Relaxed crystal structures

PdSBrCl (P-1), relaxed in r2SCAN+rVV10:
{"group": "P-1", "cell": {"a": 4.021, "b": 6.503, "c": 7.931, "alpha": 69.06, "beta": 78.87, "gamma": 78.23}, "sites": [["Pd", "2i", 0.2544, 0.2556, 0.0002], ["S", "2i", 0.1284, 0.4848, 0.1701], ["Br", "2i", 0.1708, 0.7034, 0.5742], ["Cl", "2i", 0.3878, 0.0368, 0.802]]}

SCl4 (P-1), relaxed in r2SCAN+rVV10:
{"group": "P-1", "cell": {"a": 6.148, "b": 6.936, "c": 6.065, "alpha": 73.42, "beta": 82.16, "gamma": 90.12}, "sites": [["S", "2i", 0.182, 0.1918, 0.2393], ["Cl", "1a", 0, 0, 0], ["Cl", "1c", 0, 0.5, 0], ["Cl", "2i", 0.4638, 0.244, 0.0171], ["Cl", "2i", 0.2584, 0.9044, 0.4585], ["Cl", "2i", 0.2607, 0.3585, 0.46]]}

SCl4 (Cmmm), relaxed in r2SCAN+rVV10:
{"group": "Cmmm", "cell": {"a": 8.532, "b": 7.701, "c": 3.447}, "sites": [["S", "2a", 0, 0, 0], ["Cl", "4h", 0.1964, 0, 0.5], ["Cl", "4i", 0, 0.291, 0]]}

S3Br (P-1), relaxed in r2SCAN+rVV10:
{"group": "P-1", "cell": {"a": 4.367, "b": 4.331, "c": 11.346, "alpha": 98.25, "beta": 94.41, "gamma": 78.7}, "sites": [["S", "2i", 0.4889, 0.306, 0.7561], ["S", "2i", 0.7605, 0.4826, 0.6494], ["S", "2i", 0.1585, 0.1485, 0.631], ["Br", "2i", 0.1399, 0.8146, 0.9265]]}

SCl4 (P2/c), relaxed in r2SCAN+rVV10:
{"group": "P2/c", "cell": {"a": 6.052, "b": 7.063, "c": 6.102, "beta": 104.44}, "sites": [["S", "2e", 0, 0.1666, 0.25], ["Cl", "4g", 0.2157, 0.3528, 0.4535], ["Cl", "4g", 0.2399, 0.1388, 0.0081]]}

SBrCl3 (Pc), relaxed in r2SCAN+rVV10:
{"group": "Pc", "cell": {"a": 6.19, "b": 7.12, "c": 6.227, "beta": 104.49}, "sites": [["S", "2a", 0.008, 0.1677, 0.226], ["Cl", "2a", 0.24, 0.139, -0.0119], ["Br", "2a", 0.7546, 0.132, 0.4826], ["Cl", "2a", 0.7987, 0.3579, 0.0344], ["Cl", "2a", 0.2217, 0.3538, 0.4302]]}

(SCl2)(Br2) (Pmmn), relaxed in r2SCAN+rVV10:
{"group": "Pmmn", "origin": 1, "cell": {"a": 8.054, "b": 8.642, "c": 4.222}, "sites": [["S", "2a", 0, 0, 0.196], ["Cl", "4e", 0, 0.1845, 0.4842], ["Br", "4f", 0.3493, 0, 0.0726]]}

(SCl2)(Br2) (P2/c), relaxed in r2SCAN+rVV10:
{"group": "P2/c", "cell": {"a": 6.22, "b": 4.209, "c": 15.766, "beta": 135.28}, "sites": [["S", "2e", 0, 0.263, 0.25], ["Cl", "4g", 0.3675, 0.5492, 0.3559], ["Br", "4g", 0.0038, 0.0715, 0.0754]]}

SBr3Cl (Pc), relaxed in r2SCAN+rVV10:
{"group": "Pc", "cell": {"a": 6.162, "b": 4.224, "c": 16.077, "beta": 133.8}, "sites": [["S", "2a", 0, 0.2781, 0.25], ["Br", "2a", 0.4031, 0.5659, 0.3747], ["Br", "2a", 0.5936, 0.5946, 0.1411], ["Br", "2a", 0.0341, 0.124, 0.1188], ["Cl", "2a", 0.0698, 0.9169, 0.9804]]}

SBr3Cl (Pc), relaxed in rev-vdW-DF2:
{"group": "Pc", "cell": {"a": 6.261, "b": 4.208, "c": 16.219, "beta": 134.67}, "sites": [["S", "2a", 0, 0.2794, 0.25], ["Br", "2a", 0.4097, 0.5717, 0.378], ["Br", "2a", 0.5848, 0.6041, 0.1376], ["Br", "2a", 0.0312, 0.1269, 0.1182], ["Cl", "2a", 0.0678, 0.9173, 0.979]]}

SBr4 (Pmmn), relaxed in r2SCAN+rVV10:
{"group": "Pmmn", "origin": 1, "cell": {"a": 8.086, "b": 9.209, "c": 4.151}, "sites": [["S", "2a", 0, 0, 0.1965], ["Br", "4e", 0, 0.1913, 0.5074], ["Br", "4f", 0.3495, 0, 0.0729]]}

S3Br2 (P2/c), relaxed in r2SCAN+rVV10:
{"group": "P2/c", "cell": {"a": 4.389, "b": 4.492, "c": 15.101, "beta": 109.59}, "sites": [["S", "2e", 0, 0.6147, 0.25], ["S", "4g", 0.3951, 0.3259, 0.3008], ["Br", "4g", 0.0026, 0.879, 0.4303]]}

S3BrCl (Pc), relaxed in r2SCAN+rVV10:
{"group": "Pc", "cell": {"a": 4.381, "b": 4.539, "c": 14.57, "beta": 111}, "sites": [["S", "2a", 0, 0.59, 0.25], ["S", "2a", 0.3824, 0.2832, 0.2947], ["S", "2a", 0.5794, 0.3227, 0.189], ["Br", "2a", -0.0149, 0.8095, 0.4116], ["Cl", "2a", -0.039, 0.0455, 0.5484]]}
